Relaxed surfaces of Sc3GaN (Pm-3m)

Miller indices refer to the conventional cell with roughly a = 4.4 Å. A slab's termination, or an adsorbate's site, needn't be the most stable one. Unless it was free, the lattice is the bulk crystal's, which may come from another functional.

A (100) slab (4 Ga, 4 N and 12 Sc atoms), relaxed in r2SCAN with the first 10 atoms held:
20
Lattice="4.3689 0 0 0 4.3689 0 0 0 30.1912" pbc="T T F"
Ga 0 0 11.819
Sc 2.184 2.184 11.819
Sc 2.184 0 14.003
Sc 0 2.184 14.003
N 2.184 2.184 14.003
Ga 0 0 16.188
Sc 2.184 2.184 16.188
Sc 2.184 0 18.372
Sc 0 2.184 18.372
N 2.184 2.184 18.372
Sc 2.184 2.184 7.431
Ga 0 0 7.7
Sc 2.184 0 9.607
Sc 0 2.184 9.607
N 2.184 2.184 9.617
Ga 0 0 20.579
Sc 2.184 2.184 20.56
N 2.184 2.184 22.737
Sc 2.184 0 22.785
Sc 0 2.184 22.785

A (110) slab (5 Ga, 5 N and 15 Sc atoms), relaxed in r2SCAN:
25
Lattice="4.3689 0 0 0 6.1786 0 0 0 30.3465" pbc="T T F"
Sc 2.184 1.815 7.757
N 2.184 0.098 8.943
Sc 0 6.073 8.899
Ga 0 2.948 9.153
Sc 2.184 4.478 10.318
Sc 2.184 1.419 10.672
Sc 0 3.114 12.1
N 2.184 3.1 12.078
Ga 0 6.163 12.089
Sc 2.184 4.691 13.577
Sc 2.184 1.599 13.669
Sc 0 0.01 15.173
N 2.184 0.014 15.173
Ga 0 3.113 15.173
Sc 2.184 1.599 16.677
Sc 2.184 4.691 16.77
Sc 0 3.114 18.246
N 2.184 3.1 18.269
Ga 0 6.163 18.257
Sc 2.184 1.419 19.675
Sc 2.184 4.478 20.028
Ga 0 2.948 21.193
N 2.184 0.098 21.403
Sc 0 6.073 21.447
Sc 2.184 1.815 22.589

A (310) slab (8 Ga, 8 N and 24 Sc atoms), relaxed in r2SCAN with the first 15 atoms held:
40
Lattice="4.3689 0 0 0 13.8157 0 0 0 25.2618" pbc="T T F"
Sc 0 4.145 10.904
N 2.184 4.145 10.904
Ga 0 11.053 10.904
Sc 2.184 2.072 11.595
Sc 2.184 8.98 11.595
Sc 0 0 12.286
N 2.184 0 12.286
Ga 0 6.908 12.286
Sc 2.184 4.836 12.976
Sc 2.184 11.743 12.976
Ga 0 2.763 13.667
Sc 0 9.671 13.667
N 2.184 9.671 13.667
Sc 2.184 0.691 14.358
Sc 2.184 7.599 14.358
Sc 2.184 0.589 7.474
Sc 2.184 7.264 7.564
N 2.184 12.463 8.12
Sc 0 12.419 8.187
Ga 0 5.626 8.39
Sc 2.184 3.652 8.775
Sc 2.184 10.387 8.814
Ga 0 1.382 9.449
Sc 0 8.309 9.527
N 2.184 8.295 9.456
Sc 2.184 13.146 10.225
Sc 2.184 6.247 10.31
Ga 0 12.425 15.017
Sc 0 5.549 15.069
N 2.184 5.55 15.051
Sc 2.184 10.201 15.836
Sc 2.184 3.477 15.93
Ga 0 8.261 16.256
N 2.184 1.318 16.391
Sc 0 1.412 16.554
Sc 2.184 6.328 17.108
Sc 2.184 13.067 17.098
Ga 0 4.279 17.481
N 2.184 11.112 17.723
Sc 0 10.904 17.84

A (210) slab (12 Ga, 12 N and 36 Sc atoms), relaxed in r2SCAN:
60
Lattice="8.7378 0 0 0 9.7692 0 0 0 26.623" pbc="T T F"
Sc 2.174 1.002 7.652
Ga 8.704 5.809 7.787
Sc 8.617 8.706 8.238
Sc 6.737 3.769 8.449
Sc 2.043 4 8.425
N 2.183 8.917 8.414
Sc 4.463 8.902 8.468
N 6.538 8.733 8.568
Sc 6.556 6.785 9.311
Sc 2.137 6.876 9.257
Ga 4.298 1.985 9.402
Ga 0.09 1.966 9.5
Sc 6.642 0.113 10.281
N 6.545 4.823 10.329
Sc 4.363 4.843 10.362
N 2.19 4.904 10.356
Sc 2.121 9.723 10.443
Sc 0.004 4.897 10.459
Ga 4.364 7.823 11.315
Sc 2.193 2.929 11.371
Sc 6.555 2.927 11.392
Ga 0.003 7.818 11.368
Sc 4.373 0.962 12.327
N 6.561 0.978 12.34
Sc 2.201 5.912 12.286
Sc 6.541 5.86 12.294
Sc 0.01 0.983 12.407
N 2.191 0.979 12.376
Sc 6.561 8.774 13.238
Ga 0.003 3.908 13.33
Ga 4.372 3.907 13.293
Sc 2.193 8.811 13.385
Sc 4.378 6.833 14.216
N 6.56 6.836 14.247
Sc 6.57 1.904 14.337
Sc 2.172 1.955 14.329
N 2.192 6.838 14.283
Sc 0.004 6.853 14.296
Sc 2.186 4.889 15.231
Sc 6.562 4.886 15.252
Ga 4.372 9.766 15.255
Ga 8.733 9.762 15.308
Sc 4.373 2.919 16.164
Sc 6.49 7.862 16.18
N 6.559 2.912 16.267
N 2.176 2.992 16.294
Sc 8.732 2.972 16.261
Sc 2.273 7.702 16.342
Ga 4.459 5.849 17.123
Ga 8.667 5.83 17.221
Sc 2.187 1.03 17.312
Sc 6.506 0.939 17.366
N 2.169 8.851 18.055
Sc 6.412 3.816 18.198
Sc 2.368 4.046 18.174
Sc 0.094 8.683 18.155
N 6.552 8.667 18.209
Sc 4.248 8.878 18.385
Ga 4.335 2.006 18.836
Sc 6.543 6.814 18.971
